Relaxed point defects in Sc7Ir8K15O30 (Cm)

Each is one defect in a periodic cell, named by the atoms that it adds and removes. Nearby atoms may have rearranged, and its site needn't be the most stable one. Unless it was free, the lattice is the bulk crystal's, which may come from another functional.

K in place of one O atom (Ir24K46O89Sc21, charge +2, atomic moments summing to 1 μB), loosely relaxed in r2SCAN:
180
Lattice="0 -9.6895 0 11.9687 -4.8447 0.0016 -4.3729 0 20.7879" pbc="T T T"
O 5.058 -11.265 0.545
O 5.059 -8.115 0.545
O 1.112 -7.997 0.77
O 1.112 -1.689 0.771
K 1.71 -4.868 0.933
O 4.694 -4.847 0.875
K 8.914 -12.96 1.174
K 8.999 -9.688 1.164
K 8.915 -6.42 1.173
Ir 6.066 -9.69 1.414
Ir 5.948 -6.454 1.46
Ir 5.947 -3.236 1.461
O 11.077 -11.226 1.862
O 11.075 -8.149 1.863
O 11.042 -4.843 1.895
O 7.088 -11.322 2.271
O 7.089 -8.057 2.271
O 6.989 -4.845 2.305
K 3.384 -8.066 2.556
K 3.383 -1.621 2.556
Sc 0.231 -8.07 2.755
Sc 0.232 -1.613 2.757
Sc -0.038 -4.84 3.073
K 3.448 -4.84 3.128
O 5.308 -9.688 3.362
O 5.282 -6.486 3.442
O 5.283 -3.2 3.443
O 1.376 -9.686 3.531
O 1.311 -6.373 3.512
O 1.31 -3.309 3.514
K 9.207 -11.346 3.97
K 9.208 -8.027 3.971
K 9.257 -4.842 3.959
Ir 6.3 -11.294 4.244
Ir 6.3 -8.082 4.244
Ir 6.279 -4.843 4.268
O -0.694 -8.06 4.659
O -0.694 -1.62 4.661
O -0.833 -4.841 4.817
O 7.323 -12.918 5.11
O 7.351 -9.688 5.103
O 7.324 -6.457 5.109
K 3.615 -9.686 5.34
Sc 0.465 -9.683 5.521
K 3.624 -6.517 5.492
K 3.623 -3.167 5.491
Sc 0.476 -6.494 5.602
Sc 0.476 -3.183 5.603
O 5.543 -11.289 6.175
O 5.543 -8.086 6.176
O 5.525 -4.842 6.195
O 1.621 -8.075 6.314
O 1.614 -4.84 6.306
O 1.621 -1.604 6.314
K 9.498 -12.915 6.752
K 9.482 -9.686 6.818
K 9.497 -6.456 6.754
Ir 6.527 -9.687 7.049
Ir 6.514 -12.914 7.055
Ir 6.515 -6.46 7.055
O -0.456 -9.684 7.417
O -0.454 -6.468 7.439
O -0.454 -3.213 7.439
O 7.547 -11.306 7.912
O 7.547 -8.068 7.912
O 7.537 -4.842 7.91
K 3.853 -11.284 8.146
K 3.854 -8.088 8.146
K 3.849 -4.843 8.159
Sc 0.715 -8.081 8.304
Sc 0.724 -4.84 8.299
Sc 0.715 -1.596 8.304
O 1.87 -9.684 9.044
O 5.727 -9.687 8.984
O 1.871 -6.459 9.032
O 5.72 -6.461 8.988
O 1.871 -3.221 9.031
O 5.718 -3.225 8.988
K 9.735 -11.308 9.495
K 9.736 -8.068 9.493
K 9.729 -4.843 9.483
Ir 6.729 -11.302 9.834
Ir 6.73 -8.074 9.834
Ir 6.724 -4.843 9.836
O -0.283 -8.077 10.136
O -0.279 -4.844 10.128
O -0.283 -1.61 10.136
O 7.866 -12.918 10.565
O 7.87 -9.688 10.568
O 7.866 -6.457 10.565
Ir 0.817 -9.688 10.923
K 3.857 -9.689 10.861
Ir 0.821 -6.46 10.913
K 3.857 -6.46 10.865
Ir 0.821 -3.227 10.912
K 3.857 -3.23 10.865
O 5.774 -11.301 11.747
O 5.775 -8.08 11.747
O 1.847 -11.303 11.772
O 1.848 -8.074 11.772
O 1.853 -4.844 11.753
O 5.773 -4.846 11.75
K -1.905 -8.073 12.188
K -1.897 -4.844 12.187
K -1.905 -1.618 12.186
Sc 6.95 -12.916 12.469
Sc 6.955 -9.692 12.475
Sc 6.949 -6.466 12.469
O 0.016 -9.69 12.837
O 0.027 -6.463 12.83
O 0.028 -3.227 12.83
O 8.124 -11.301 13.314
O 8.124 -8.081 13.313
O 8.123 -4.846 13.296
K 4.01 -11.302 13.626
K 4.01 -8.083 13.627
Ir 1.019 -8.079 13.704
Ir 1.033 -4.845 13.684
K 4.014 -4.847 13.656
Ir 1.02 -1.611 13.705
O 6.054 -12.915 14.424
O 6.045 -9.692 14.439
O 6.054 -6.47 14.424
O 2.057 -6.467 14.536
O 2.056 -3.224 14.537
O 2.045 -9.69 14.582
K -1.645 -9.692 14.894
K -1.627 -6.457 14.911
K -1.627 -3.235 14.91
Sc 7.217 -11.296 15.211
Sc 7.218 -8.09 15.211
Sc 7.205 -4.848 15.174
O 0.294 -4.846 15.627
O 0.259 -8.092 15.657
O 0.259 -1.601 15.657
O 8.36 -12.922 16.082
O 8.367 -9.693 16.112
O 8.361 -6.464 16.081
K 4.268 -6.502 16.349
K 4.255 -9.694 16.376
K 4.268 -3.198 16.351
Ir 1.259 -9.691 16.532
Ir 1.289 -6.462 16.484
Ir 1.289 -3.231 16.485
O 2.406 -4.847 17.135
O 6.272 -4.848 17.148
O 6.284 -11.303 17.21
O 6.284 -8.082 17.209
O 2.289 -11.301 17.416
O 2.289 -8.081 17.416
K -1.408 -8.097 17.654
K -1.37 -4.847 17.673
K -1.407 -1.605 17.657
Sc 7.419 -12.956 17.909
Sc 7.42 -6.431 17.908
Sc 7.446 -9.692 17.992
O 0.528 -6.473 18.406
O 0.526 -3.221 18.408
O 0.499 -9.691 18.477
O -3.434 -9.692 18.858
O -3.43 -6.452 18.962
O -3.428 -3.242 18.961
K 4.383 -11.31 19.127
K 4.386 -8.077 19.126
K 4.315 -4.851 19.065
Ir 1.462 -11.31 19.366
Ir 1.463 -8.073 19.367
Ir 1.401 -4.847 19.369
O 6.332 -13.011 19.9
O 6.337 -6.375 19.902
O 6.505 -9.691 20.025
O 2.485 -9.692 20.257
K -1.042 -6.658 20.32
O 2.385 -6.436 20.315
O 2.383 -3.257 20.316
K -1.046 -3.041 20.33
K -1.229 -9.691 20.51
Sc 7.344 -11.532 20.636
Sc 7.351 -7.852 20.639
Sc -4.356 -9.691 20.758

K in place of one O atom (Ir24K46O89Sc21, charge -2, atomic moments summing to 1 μB), loosely relaxed in r2SCAN:
180
Lattice="0 -9.6895 0 11.9687 -4.8447 0.0016 -4.3729 0 20.7879" pbc="T T T"
Sc 0.051 -9.692 0.016
Sc 0.043 -6.461 0.012
Sc 0.045 -3.231 0.014
O 5.078 -11.308 0.564
O 5.078 -8.077 0.563
O 5.067 -4.848 0.58
O 1.188 -8.077 0.828
O 1.182 -4.847 0.821
O 1.19 -1.617 0.829
K 9.07 -12.919 1.191
K 9.071 -9.691 1.186
K 9.07 -6.464 1.195
Ir 6.077 -9.693 1.414
Ir 6.076 -6.462 1.418
Ir 6.074 -3.233 1.421
O 11.04 -11.309 1.907
O 11.042 -8.072 1.909
O 11.045 -4.847 1.912
O 7.113 -11.307 2.266
O 7.117 -8.078 2.259
O 7.111 -4.846 2.279
K 3.357 -4.839 2.531
K 3.366 -8.09 2.558
K 3.367 -1.603 2.562
Sc 0.251 -8.072 2.777
Sc 0.248 -4.846 2.776
Sc 0.255 -1.62 2.78
O 5.308 -6.461 3.345
O 5.308 -9.689 3.355
O 5.301 -3.231 3.352
O 1.392 -6.448 3.547
O 1.397 -9.691 3.563
O 1.396 -3.243 3.553
K 9.285 -11.311 3.944
K 9.29 -8.07 3.946
K 9.287 -4.847 3.96
Ir 6.305 -11.306 4.21
Ir 6.313 -8.074 4.204
Ir 6.294 -4.845 4.218
O -0.736 -8.078 4.648
O -0.734 -4.845 4.643
O -0.731 -1.612 4.651
O 7.322 -12.925 5.089
O 7.341 -9.692 5.058
O 7.33 -6.453 5.084
K 3.555 -6.414 5.234
K 3.563 -3.24 5.29
K 3.554 -9.698 5.406
Sc 0.483 -9.689 5.532
Sc 0.439 -6.46 5.541
Sc 0.444 -3.23 5.547
O 5.541 -11.302 6.124
O 5.551 -8.075 6.11
O 5.507 -4.846 6.146
O 1.587 -8.002 6.187
O 1.588 -1.684 6.21
O 1.621 -4.848 6.338
K 9.507 -12.916 6.743
K 9.498 -9.695 6.713
K 9.514 -6.47 6.749
Ir 6.519 -9.688 7.009
Ir 6.499 -6.456 7.025
Ir 6.494 -3.233 7.031
O -0.523 -9.689 7.39
O -0.507 -6.444 7.409
O -0.506 -3.257 7.408
K 3.769 -7.8 7.818
O 7.498 -11.312 7.922
O 7.505 -8.066 7.915
O 7.5 -4.844 7.906
K 3.829 -11.468 7.971
K 3.768 -4.816 8.124
O 2.129 -9.669 8.23
Sc 0.726 -8.172 8.316
Sc 0.644 -4.846 8.284
Sc 0.747 -1.509 8.32
O 5.706 -9.686 8.888
O 5.669 -6.444 8.959
O 5.676 -3.244 8.97
O 1.807 -6.475 9.075
O 1.793 -3.225 9.078
K 9.664 -11.292 9.475
K 9.67 -8.108 9.475
K 9.688 -4.848 9.476
Ir 6.637 -11.299 9.838
Ir 6.642 -8.072 9.83
Ir 6.672 -4.843 9.836
K 3.646 -9.396 10.089
O -0.402 -8.02 10.08
O -0.369 -4.867 10.128
O -0.411 -1.684 10.07
O 7.773 -12.902 10.598
O 7.745 -9.685 10.602
O 7.777 -6.473 10.594
Ir 0.588 -9.703 10.84
Ir 0.716 -6.466 10.948
K 3.754 -6.413 10.887
Ir 0.693 -3.25 10.945
K 3.734 -3.154 10.894
O 1.613 -11.294 11.723
O 1.659 -8.123 11.728
O 5.733 -4.831 11.747
O 5.637 -11.29 11.797
O 5.634 -8.063 11.778
O 1.77 -4.847 11.837
K -1.901 -8.108 12.199
K -1.951 -4.859 12.216
K -1.904 -1.6 12.194
Sc 6.905 -12.904 12.521
Sc 6.817 -9.681 12.52
Sc 6.91 -6.456 12.517
K 3.271 -9.781 12.573
O -0.027 -6.479 12.9
O -0.041 -3.239 12.905
O 8.039 -11.288 13.324
O 8.038 -8.081 13.321
O 8.091 -4.843 13.312
K 4.003 -4.83 13.609
Ir 0.895 -8.194 13.715
Ir 0.882 -1.525 13.716
Ir 1.023 -4.856 13.821
K 4.015 -7.753 14.043
K 4.025 -11.615 14.217
O 6.068 -12.965 14.506
O 5.953 -9.682 14.487
O 6.061 -6.415 14.499
O 2.007 -9.703 14.68
O 2.194 -6.232 14.823
O 2.195 -3.485 14.831
K -1.625 -6.475 14.947
K -1.633 -9.698 14.972
K -1.633 -3.231 14.951
Sc 7.215 -11.303 15.282
Sc 7.209 -8.073 15.278
Sc 7.235 -4.846 15.278
O 0.285 -8.074 15.722
O 0.285 -1.637 15.727
O 0.251 -4.854 15.769
O 8.368 -12.9 16.113
O 8.34 -9.69 16.095
O 8.368 -6.48 16.112
K 4.244 -9.666 16.519
Ir 1.25 -9.699 16.6
Ir 1.258 -6.456 16.618
K 4.261 -6.385 16.578
Ir 1.259 -3.253 16.621
K 4.264 -3.341 16.637
O 6.248 -11.308 17.208
O 6.255 -8.071 17.214
O 6.296 -4.851 17.238
O 2.298 -11.318 17.481
O 2.293 -8.076 17.482
O 2.271 -4.857 17.53
K -1.408 -8.081 17.74
K -1.409 -1.62 17.742
K -1.429 -4.849 17.757
Sc 7.449 -12.92 18.043
Sc 7.427 -9.689 18.04
Sc 7.449 -6.463 18.042
O 0.493 -9.696 18.557
O 0.456 -6.481 18.583
O 0.458 -3.22 18.584
O -3.38 -9.69 18.873
O -3.398 -6.455 18.866
O -3.395 -3.239 18.867
K 4.48 -11.302 19.224
K 4.479 -8.075 19.225
K 4.478 -4.856 19.279
Ir 1.484 -11.308 19.414
Ir 1.482 -8.082 19.412
Ir 1.455 -4.851 19.424
O 6.467 -12.921 19.956
O 6.462 -9.69 19.953
O 6.47 -6.463 19.959
O 2.53 -9.694 20.273
O 2.511 -6.461 20.272
O 2.513 -3.24 20.275
K -1.214 -9.694 20.545
K -1.227 -6.466 20.562
K -1.226 -3.229 20.56

K in place of one Sc atom (Ir24K46O90Sc20, charge -2), relaxed in r2SCAN:
180
Lattice="0 -9.6895 0 11.9687 -4.8447 0.0016 -4.3729 0 20.7879" pbc="T T T"
O 5.072 -11.302 0.536
O 5.072 -8.075 0.537
O 5.107 -4.844 0.532
O 1.155 -4.845 0.847
O 1.316 -7.789 1.011
O 1.316 -1.898 1.01
K 9.122 -12.947 1.143
K 9.074 -9.688 1.121
K 9.123 -6.432 1.143
Ir 6.065 -9.689 1.403
Ir 6.086 -6.461 1.4
Ir 6.087 -3.227 1.4
O 11.02 -11.295 1.957
O 11.021 -8.082 1.957
O 7.106 -11.3 2.267
O 7.106 -8.078 2.268
O 7.114 -4.844 2.272
O 10.99 -4.844 2.262
K 3.339 -4.844 2.513
K 3.381 -8.062 2.575
K 3.381 -1.627 2.574
Sc 0.26 -8.074 2.764
Sc 0.25 -4.845 2.753
Sc 0.26 -1.615 2.763
O 5.309 -9.689 3.345
O 5.308 -6.455 3.337
O 5.308 -3.235 3.337
O 1.439 -9.688 3.652
O 1.392 -6.421 3.68
O 1.393 -3.267 3.68
K 9.288 -11.32 3.94
K 9.29 -8.06 3.94
K 9.272 -4.845 4.069
Ir 6.292 -11.304 4.206
Ir 6.293 -8.074 4.207
Ir 6.291 -4.845 4.207
O -0.725 -4.846 4.74
O -0.693 -8.052 4.784
O -0.691 -1.637 4.784
O 7.308 -12.917 5.089
O 7.315 -9.69 5.083
O 7.309 -6.462 5.088
K 3.579 -9.689 5.329
K 3.571 -6.455 5.322
K 3.57 -3.235 5.321
Sc 0.466 -9.688 5.526
Sc 0.458 -6.456 5.535
Sc 0.459 -3.236 5.534
O 5.507 -11.305 6.14
O 5.507 -8.073 6.14
O 5.505 -4.844 6.141
O 1.631 -8.075 6.406
O 1.623 -4.845 6.416
O 1.63 -1.614 6.405
K 9.488 -9.69 6.741
K 9.492 -12.907 6.76
K 9.492 -6.472 6.76
Ir 6.489 -9.689 7.019
Ir 6.487 -6.458 7.021
Ir 6.487 -3.23 7.021
O -0.493 -9.689 7.484
O -0.496 -6.455 7.501
O -0.495 -3.234 7.5
O 7.518 -11.304 7.886
O 7.517 -8.074 7.885
O 7.518 -4.844 7.887
K 3.801 -11.305 8.101
K 3.801 -8.074 8.102
K 3.799 -4.844 8.103
Sc 0.685 -8.073 8.287
Sc 0.683 -4.845 8.294
Sc 0.684 -1.615 8.287
O 5.684 -9.689 8.955
O 5.684 -6.459 8.958
O 5.684 -3.23 8.958
O 1.825 -9.689 9.107
O 1.83 -6.462 9.107
O 1.829 -3.227 9.107
K 9.715 -11.304 9.517
K 9.714 -8.075 9.516
K 9.714 -4.843 9.51
Ir 6.693 -11.304 9.812
Ir 6.693 -8.074 9.812
Ir 6.693 -4.844 9.814
O -0.288 -8.075 10.186
O -0.287 -4.844 10.191
O -0.288 -1.614 10.186
O 7.83 -9.689 10.545
O 7.827 -12.919 10.553
O 7.827 -6.459 10.553
K 3.839 -9.688 10.845
K 3.841 -6.457 10.848
K 3.84 -3.232 10.849
Ir 0.797 -9.689 10.979
Ir 0.8 -6.46 10.978
Ir 0.8 -3.228 10.977
O 5.746 -11.306 11.724
O 5.747 -8.071 11.724
O 5.748 -4.844 11.729
O 1.835 -11.303 11.839
O 1.835 -8.075 11.839
O 1.836 -4.844 11.838
K -1.919 -8.077 12.232
K -1.918 -4.844 12.226
K -1.918 -1.611 12.23
Sc 6.932 -12.919 12.499
Sc 6.932 -9.689 12.486
Sc 6.932 -6.459 12.498
O 0.006 -9.689 12.915
O 0.01 -6.46 12.91
O 0.01 -3.229 12.91
O 8.107 -11.3 13.262
O 8.108 -8.078 13.262
O 8.103 -4.845 13.279
K 4.003 -11.308 13.633
K 4.002 -8.069 13.635
K 4.005 -4.844 13.651
Ir 1.01 -8.074 13.773
Ir 1.012 -4.845 13.771
Ir 1.01 -1.614 13.773
O 5.994 -12.918 14.395
O 6.001 -9.688 14.379
O 5.993 -6.46 14.394
O 2.039 -9.689 14.638
O 2.044 -6.46 14.631
O 2.044 -3.229 14.631
K -1.694 -9.688 15
K -1.68 -6.455 14.962
K -1.681 -3.231 14.962
Sc 7.191 -11.298 15.244
Sc 7.19 -8.078 15.244
Sc 7.188 -4.845 15.257
O 0.251 -8.069 15.714
O 0.258 -4.844 15.716
O 0.251 -1.62 15.714
O 8.325 -12.891 15.987
O 8.36 -9.688 16.031
O 8.326 -6.486 15.989
K 4.249 -9.689 16.361
K 4.261 -6.469 16.419
K 4.262 -3.218 16.418
Ir 1.235 -9.689 16.584
Ir 1.253 -6.458 16.579
Ir 1.253 -3.231 16.58
O 6.246 -11.264 17.106
O 6.245 -8.112 17.106
O 6.208 -4.842 17.129
O 2.268 -11.298 17.438
O 2.268 -8.08 17.438
O 2.295 -4.844 17.432
K -1.442 -8.043 17.724
K -1.443 -4.843 17.742
K -1.44 -1.644 17.726
Sc 7.416 -12.915 18.013
Sc 7.423 -9.687 18.018
Sc 7.418 -6.462 18.014
O -3.324 -9.689 18.472
O 0.463 -9.689 18.528
O 0.5 -6.448 18.517
O 0.5 -3.241 18.518
O -3.369 -6.45 18.813
O -3.368 -3.235 18.812
K 4.445 -11.221 19.109
K 4.445 -8.157 19.109
K 4.537 -4.844 19.195
Ir 1.464 -11.304 19.388
Ir 1.464 -8.074 19.388
Ir 1.504 -4.844 19.384
O 6.355 -12.667 19.778
O 6.356 -6.711 19.78
O 6.489 -9.689 19.915
O 2.518 -6.471 20.246
O 2.518 -3.217 20.246
O 2.48 -9.689 20.252
K -1.367 -9.687 20.549
K -1.216 -6.426 20.528
K -1.217 -3.262 20.528
K -4.309 -9.687 20.777
Sc -4.334 -6.463 20.78
Sc -4.334 -3.224 20.781

Sc in place of one O atom (Ir24K45O89Sc22, charge +1), loosely relaxed in r2SCAN:
180
Lattice="0 -9.6895 0 11.9687 -4.8447 0.0016 -4.3729 0 20.7879" pbc="T T T"
O 5.059 -11.34 0.486
O 5.065 -8.088 0.501
O 5.068 -4.897 0.507
O 1.194 -8.09 0.834
O 1.172 -4.85 0.84
O 1.176 -1.626 0.839
K 9.046 -12.983 1.083
K 9.051 -9.687 1.122
K 9.058 -6.478 1.141
Ir 6.051 -9.705 1.324
Ir 6.043 -3.282 1.349
Ir 6.067 -6.498 1.383
O 11.077 -11.323 1.881
O 11.049 -8.083 1.93
O 11.051 -4.853 1.936
O 7.066 -11.339 2.153
O 7.093 -8.123 2.233
O 7.093 -4.885 2.24
K 3.37 -8.075 2.515
K 3.323 -4.942 2.489
K 3.347 -1.671 2.496
Sc 0.284 -8.099 2.745
Sc 0.248 -4.845 2.749
Sc 0.254 -1.62 2.755
O 5.201 -3.406 3.247
O 5.279 -9.67 3.26
O 5.343 -6.493 3.347
O 1.413 -9.698 3.592
O 1.371 -6.464 3.611
O 1.38 -3.256 3.606
K 9.421 -11.438 3.655
K 9.306 -8.014 3.895
K 9.287 -4.886 3.932
Ir 6.251 -11.253 4.009
Ir 6.309 -8.161 4.207
Ir 6.293 -4.883 4.179
O -0.711 -8.093 4.698
O -0.795 -4.866 4.724
O -0.686 -1.613 4.707
O 7.342 -12.896 5.011
O 7.335 -6.483 5.099
K 3.589 -9.653 5.314
K 3.586 -6.434 5.327
K 3.609 -3.206 5.302
Sc 0.491 -9.694 5.528
Sc 0.452 -6.462 5.537
Sc 0.496 -3.212 5.534
Sc 7.698 -10.876 5.788
O 5.572 -11.215 6.104
O 5.531 -8.025 6.137
O 5.542 -4.804 6.134
O 1.648 -1.61 6.348
O 1.62 -8.062 6.36
O 1.608 -4.843 6.352
K 9.497 -6.452 6.749
K 9.604 -13.037 6.792
Ir 6.508 -12.902 7.04
K 9.715 -9.498 6.976
Ir 6.496 -6.412 7.045
Ir 6.485 -9.504 7.127
O -0.452 -9.698 7.458
O -0.497 -6.457 7.466
O -0.426 -3.176 7.482
O 7.517 -4.801 7.905
O 7.545 -11.241 7.959
O 7.497 -7.98 8
K 3.84 -11.244 8.124
K 3.813 -4.821 8.101
K 3.817 -8.057 8.16
Sc 0.708 -8.067 8.3
Sc 0.734 -4.831 8.319
Sc 0.721 -1.596 8.306
O 5.682 -6.41 8.992
O 5.71 -3.197 8.953
O 1.843 -9.666 9.101
O 1.841 -6.447 9.084
O 1.862 -3.221 9.089
O 5.559 -9.663 9.272
K 9.724 -4.841 9.529
K 9.708 -11.301 9.563
K 9.695 -8.031 9.601
Ir 6.704 -4.809 9.845
Ir 6.678 -11.272 9.905
Ir 6.661 -8.03 9.915
O -0.298 -8.068 10.162
O -0.303 -4.833 10.154
O -0.29 -1.609 10.166
O 7.854 -12.906 10.587
O 7.8 -9.657 10.635
O 7.835 -6.404 10.594
K 3.836 -6.453 10.883
K 3.846 -3.211 10.862
Ir 0.784 -9.683 10.966
K 3.768 -9.678 11.022
Ir 0.788 -6.452 10.959
Ir 0.796 -3.225 10.959
O 1.809 -11.306 11.825
O 5.749 -11.305 11.789
O 1.803 -8.059 11.825
O 5.734 -8.056 11.82
O 1.821 -4.841 11.819
O 5.767 -4.83 11.751
K -1.92 -8.077 12.235
K -1.927 -4.847 12.238
K -1.921 -1.604 12.243
Sc 6.946 -12.914 12.526
Sc 6.932 -6.452 12.534
Sc 6.917 -9.677 12.558
O -0.002 -9.69 12.894
O -0.001 -6.459 12.886
O -0.001 -3.233 12.883
O 8.1 -11.296 13.337
O 8.1 -8.065 13.336
O 8.104 -4.838 13.339
K 3.998 -4.842 13.648
K 3.996 -11.316 13.688
K 3.991 -8.061 13.706
Ir 0.995 -8.075 13.755
Ir 0.999 -4.847 13.752
Ir 0.996 -1.619 13.755
O 6.015 -12.92 14.45
O 6.004 -9.687 14.469
O 6.012 -6.448 14.457
O 2.025 -9.693 14.613
O 2.025 -6.459 14.616
O 2.027 -3.235 14.614
K -1.679 -9.698 14.969
K -1.678 -6.468 14.963
K -1.678 -3.236 14.962
Sc 7.189 -11.306 15.276
Sc 7.189 -8.07 15.279
Sc 7.187 -4.842 15.27
O 0.242 -8.084 15.703
O 0.241 -4.855 15.699
O 0.242 -1.625 15.702
O 8.337 -12.92 16.096
O 8.335 -9.688 16.096
O 8.336 -6.462 16.1
K 4.242 -9.698 16.426
K 4.24 -6.458 16.413
K 4.242 -3.239 16.412
Ir 1.238 -9.7 16.555
Ir 1.237 -6.47 16.556
Ir 1.238 -3.243 16.555
O 6.242 -11.31 17.197
O 6.239 -8.075 17.197
O 6.242 -4.848 17.197
O 2.274 -11.318 17.412
O 2.271 -8.085 17.417
O 2.271 -4.856 17.419
K -1.45 -8.094 17.732
K -1.45 -4.86 17.728
K -1.448 -1.633 17.738
Sc 7.414 -12.926 18.017
Sc 7.413 -9.692 18.02
Sc 7.412 -6.463 18.021
O 0.477 -9.708 18.493
O 0.475 -6.479 18.497
O 0.478 -3.255 18.496
O -3.408 -6.465 18.848
O -3.411 -9.698 18.859
O -3.413 -3.236 18.86
K 4.47 -11.317 19.166
K 4.465 -8.082 19.165
K 4.464 -4.865 19.156
Ir 1.468 -11.329 19.344
Ir 1.466 -8.092 19.35
Ir 1.468 -4.87 19.357
O 6.468 -12.932 19.948
O 6.463 -9.697 19.949
O 6.459 -6.465 19.956
O 2.498 -9.712 20.203
O 2.493 -6.485 20.233
O 2.503 -3.251 20.209
K -1.229 -9.714 20.511
K -1.232 -6.486 20.495
K -1.229 -3.267 20.51
Sc -4.333 -9.7 20.773
Sc -4.329 -6.469 20.764
Sc -4.338 -3.235 20.775

Sc in place of one O atom (Ir24K45O89Sc22, charge +3), loosely relaxed in r2SCAN:
180
Lattice="0 -9.6895 0 11.9687 -4.8447 0.0016 -4.3729 0 20.7879" pbc="T T T"
Sc 0.052 -9.69 0.013
Sc 0.05 -6.459 0.013
Sc 0.05 -3.229 0.014
O 5.092 -11.305 0.512
O 5.092 -8.073 0.512
O 5.093 -4.844 0.513
O 1.192 -8.074 0.837
O 1.191 -4.844 0.837
O 1.192 -1.615 0.837
K 9.071 -12.917 1.191
K 9.07 -9.69 1.188
K 9.07 -6.462 1.191
Ir 6.079 -9.689 1.385
Ir 6.078 -6.459 1.387
Ir 6.078 -3.229 1.387
O 11.07 -11.304 1.931
O 11.069 -8.075 1.931
O 11.069 -4.845 1.931
O 7.101 -11.304 2.25
O 7.101 -8.074 2.249
O 7.099 -4.844 2.255
K 3.385 -8.075 2.523
K 3.384 -4.844 2.523
K 3.386 -1.614 2.524
Sc 0.265 -4.844 2.748
Sc 0.265 -8.077 2.751
Sc 0.266 -1.613 2.752
O 5.314 -9.688 3.316
O 5.31 -6.458 3.318
O 5.31 -3.23 3.318
O 1.402 -9.689 3.609
O 1.402 -6.46 3.608
O 1.402 -3.23 3.609
K 9.278 -11.304 3.935
K 9.279 -8.075 3.935
K 9.274 -4.845 3.936
Ir 6.293 -11.305 4.19
Ir 6.294 -8.073 4.19
Ir 6.288 -4.844 4.197
O -0.692 -8.074 4.694
O -0.692 -4.845 4.694
O -0.692 -1.615 4.694
O 7.303 -12.92 5.079
O 7.318 -9.689 5.056
O 7.303 -6.457 5.079
K 3.592 -9.689 5.283
K 3.592 -6.456 5.281
K 3.592 -3.231 5.283
Sc 0.456 -9.689 5.489
Sc 0.46 -6.458 5.483
Sc 0.46 -3.232 5.483
O 5.522 -11.296 6.122
O 5.522 -8.081 6.121
O 5.503 -4.844 6.128
O 1.606 -8.075 6.384
O 1.603 -4.845 6.378
O 1.606 -1.615 6.385
K 9.457 -12.922 6.697
K 9.475 -9.689 6.701
K 9.457 -6.459 6.697
Ir 6.51 -9.688 6.993
Ir 6.477 -6.458 7.014
Ir 6.477 -3.23 7.014
O -0.51 -9.69 7.449
O -0.514 -6.465 7.456
O -0.514 -3.226 7.457
O 7.505 -11.315 7.912
O 7.504 -8.062 7.912
O 7.481 -4.844 7.906
K 3.78 -11.347 8.015
K 3.781 -8.032 8.014
K 3.788 -4.843 8.065
Sc 0.638 -8.06 8.21
Sc 0.656 -4.845 8.22
Sc 0.637 -1.63 8.211
O 5.718 -9.688 8.888
O 5.665 -6.458 8.954
O 5.665 -3.229 8.954
O 1.74 -9.69 9.144
O 1.759 -6.454 9.114
O 1.759 -3.236 9.115
K 9.676 -11.307 9.491
K 9.676 -8.072 9.491
K 9.647 -4.845 9.467
Ir 6.658 -11.303 9.821
Ir 6.658 -8.073 9.821
Ir 6.658 -4.844 9.826
O -0.285 -8.117 10.208
O -0.299 -4.845 10.198
O -0.285 -1.574 10.208
K 4.027 -9.689 10.494
O 7.784 -12.91 10.585
O 7.781 -9.689 10.591
O 7.783 -6.467 10.585
K 3.84 -6.412 10.809
K 3.841 -3.276 10.809
Ir 0.758 -9.69 11.007
Ir 0.751 -6.444 10.96
Ir 0.751 -3.247 10.96
O 1.856 -11.349 11.807
O 5.654 -11.299 11.78
O 5.654 -8.077 11.779
O 1.856 -8.032 11.807
O 1.776 -4.846 11.826
O 5.725 -4.843 11.774
K -1.986 -8.069 12.221
K -1.979 -4.846 12.238
K -1.986 -1.622 12.222
Sc 6.916 -12.929 12.516
Sc 6.877 -9.688 12.532
Sc 6.915 -6.448 12.517
Sc 2.584 -9.691 12.684
O -0.016 -6.497 12.928
O -0.016 -3.193 12.928
O 8.056 -11.297 13.318
O 8.056 -8.08 13.318
O 8.101 -4.844 13.303
K 3.991 -4.844 13.674
Ir 0.978 -8.103 13.755
Ir 0.966 -4.845 13.766
Ir 0.977 -1.587 13.755
K 4.185 -11.536 13.898
K 4.184 -7.842 13.897
O 6.036 -12.963 14.49
O 5.947 -9.689 14.467
O 6.035 -6.415 14.49
O 2.094 -9.689 14.649
O 1.988 -6.44 14.618
O 1.989 -3.25 14.618
K -1.737 -9.688 15.009
K -1.724 -6.45 14.998
K -1.724 -3.243 14.998
Sc 7.201 -11.309 15.31
Sc 7.201 -8.069 15.31
Sc 7.196 -4.844 15.308
O 0.24 -8.084 15.673
O 0.223 -4.845 15.713
O 0.24 -1.606 15.673
O 8.351 -12.907 16.099
O 8.327 -9.69 16.085
O 8.351 -6.472 16.098
K 4.276 -9.69 16.537
Ir 1.234 -9.689 16.595
Ir 1.229 -6.459 16.567
K 4.266 -6.423 16.558
K 4.266 -3.265 16.56
Ir 1.229 -3.231 16.567
O 6.244 -11.309 17.203
O 6.243 -8.069 17.202
O 6.26 -4.845 17.218
O 2.264 -11.301 17.411
O 2.264 -8.078 17.411
O 2.245 -4.845 17.409
K -1.46 -8.067 17.775
K -1.46 -4.846 17.778
K -1.459 -1.622 17.772
Sc 7.425 -12.92 18.063
Sc 7.418 -9.688 18.062
Sc 7.425 -6.46 18.062
O 0.486 -9.689 18.49
O 0.488 -6.461 18.498
O 0.488 -3.227 18.497
O -3.396 -9.69 18.859
O -3.405 -6.455 18.858
O -3.404 -3.233 18.858
K 4.485 -11.303 19.245
K 4.484 -8.075 19.245
K 4.486 -4.844 19.265
Ir 1.479 -11.305 19.373
Ir 1.478 -8.073 19.373
Ir 1.475 -4.844 19.371
O 6.476 -12.919 19.96
O 6.473 -9.689 19.957
O 6.475 -6.46 19.959
O 2.504 -9.689 20.224
O 2.501 -6.461 20.224
O 2.501 -3.228 20.224
K -1.213 -9.69 20.543
K -1.215 -6.458 20.544
K -1.214 -3.23 20.542
